Relaxed structures from a DFT study of these cases:
- tetrakis(dimethylamido)hafnium adsorbed on TiN(111), with a full layer of NH in the places of the next N
- the reaction N-H* + Hf(NMe2)4 → N-Hf(NMe2)3* + HNMe2 (Hf(NMe2)4 = tetrakis(dimethylamido)hafnium) on TiN(111), with a full layer of NH in the places of the next N

They can include metastable forms and reference structures, such as a clean host or a free molecule. Learned potentials proposed many of the starting structures, and made any amorphous part.

A slab (C6H29HfN51O12Ti48), relaxed in r2SCAN+rVV10 with the first 48 atoms held:
147
Lattice="10.3475 0 0 -5.1737 8.9612 0 0 0 32.5" pbc="T T F"
O 1.725 0 6
O 6.898 0 6
O -0.862 1.494 6
O 4.312 1.494 6
O 1.725 2.987 6
O 6.898 2.987 6
O -0.862 4.481 6
O 4.312 4.481 6
O -3.449 5.974 6
O 1.725 5.974 6
O -0.862 7.468 6
O 4.312 7.468 6
Ti 3.449 0 6.95
Ti 8.623 0 6.95
Ti 0.862 1.494 6.95
Ti 6.036 1.494 6.95
Ti -1.725 2.987 6.95
Ti 3.449 2.987 6.95
Ti 0.862 4.481 6.95
Ti 6.036 4.481 6.95
Ti -1.725 5.974 6.95
Ti 3.449 5.974 6.95
Ti -4.312 7.468 6.95
Ti 0.862 7.468 6.95
N 0 0 8.169
N 5.174 0 8.169
N 2.587 1.494 8.169
N 7.761 1.494 8.169
N 0 2.987 8.169
N 5.174 2.987 8.169
N -2.587 4.481 8.169
N 2.587 4.481 8.169
N 0 5.974 8.169
N 5.174 5.974 8.169
N -2.587 7.468 8.169
N 2.587 7.468 8.169
Ti 1.725 0 9.389
Ti 6.898 0 9.389
Ti -0.862 1.494 9.389
Ti 4.312 1.494 9.389
Ti 1.725 2.987 9.389
Ti 6.898 2.987 9.389
Ti -0.862 4.481 9.389
Ti 4.312 4.481 9.389
Ti -3.449 5.974 9.389
Ti 1.725 5.974 9.389
Ti -0.862 7.468 9.389
Ti 4.312 7.468 9.389
N 3.45 0.008 10.609
N 0.862 1.493 10.607
N 6.035 1.495 10.611
N 3.452 2.997 10.612
N 8.623 2.98 10.61
N 0.86 4.48 10.614
N 6.039 4.481 10.61
N -1.728 5.974 10.609
N 3.449 5.975 10.614
N -4.308 7.467 10.611
N 0.86 7.469 10.612
N 3.451 8.951 10.613
Ti 0.004 0.003 11.827
Ti 5.17 0.013 11.849
Ti 2.587 1.513 11.817
Ti 7.762 1.475 11.821
Ti -0.006 2.973 11.847
Ti 5.182 2.987 11.828
Ti -2.577 4.469 11.825
Ti 2.573 4.495 11.843
Ti -0.006 5.975 11.827
Ti 5.182 5.973 11.835
Ti -2.573 7.478 11.821
Ti 2.574 7.455 11.847
N 1.719 2.985 13.045
N -0.86 4.476 13.043
N 4.314 4.486 13.049
N -3.436 5.971 13.036
N -0.859 7.471 13.042
N 4.311 7.464 13.048
N -3.454 8.954 13.043
N 6.894 0.003 13.051
N 4.306 1.501 13.054
N 9.477 1.487 13.056
N 6.894 2.994 13.051
N 1.742 5.974 13.082
Ti 8.629 0.017 14.242
Ti 3.452 2.972 14.234
Ti -1.738 5.976 14.225
Ti 0.861 1.504 14.299
Ti 6.033 1.483 14.306
Ti -1.718 2.988 14.299
Ti 0.848 4.465 14.252
Ti 6.009 7.435 14.333
Ti 0.846 7.484 14.253
Ti -1.722 8.959 14.288
Ti 6.009 4.517 14.359
Ti 3.524 5.975 14.363
N 5.167 0.006 15.349
N -0.001 2.978 15.349
N 5.186 5.972 15.265
N -2.577 7.467 15.338
N 10.345 0 15.351
N 2.584 1.505 15.351
N 7.757 1.479 15.362
N 5.164 2.984 15.358
N -2.568 4.484 15.355
N 2.553 4.526 15.447
N 0.028 5.969 15.431
N 2.552 7.423 15.473
H 2.871 3.964 16.238
H -0.665 5.976 16.186
H 0.146 3.19 16.339
H -2.653 7.482 16.349
H 2.831 8.017 16.259
H 0.096 8.76 16.343
H 0.008 0.059 16.364
H 2.619 1.46 16.365
H 7.78 1.53 16.377
H 5.167 2.958 16.373
H 7.726 4.484 16.369
Hf 1.638 5.983 17.084
H 4.834 7.018 17.127
H -1.454 6.77 17.84
N 0.89 4.258 18.04
H -1.329 8.528 17.983
H 1.415 2.197 18.077
H 2.786 3.333 18.149
N 0.524 7.481 18.068
C 4.586 6.863 18.175
H 6.008 0.604 18.34
H -0.861 3.089 18.321
H -1.125 4.834 18.254
N 3.289 6.244 18.312
C -0.894 7.571 18.329
C 1.75 3.175 18.468
C -0.429 4.068 18.599
H 5.382 6.233 18.605
H 2.266 8.543 18.6
H 4.631 7.827 18.717
C 1.183 8.592 18.733
H -1.114 7.499 19.406
H 1.773 3.082 19.566
H -0.424 4.106 19.701
C 3.046 5.974 19.723
H 0.979 8.602 19.815
H 2.048 5.565 19.885
H 3.781 5.259 20.125
H 3.133 6.894 20.321
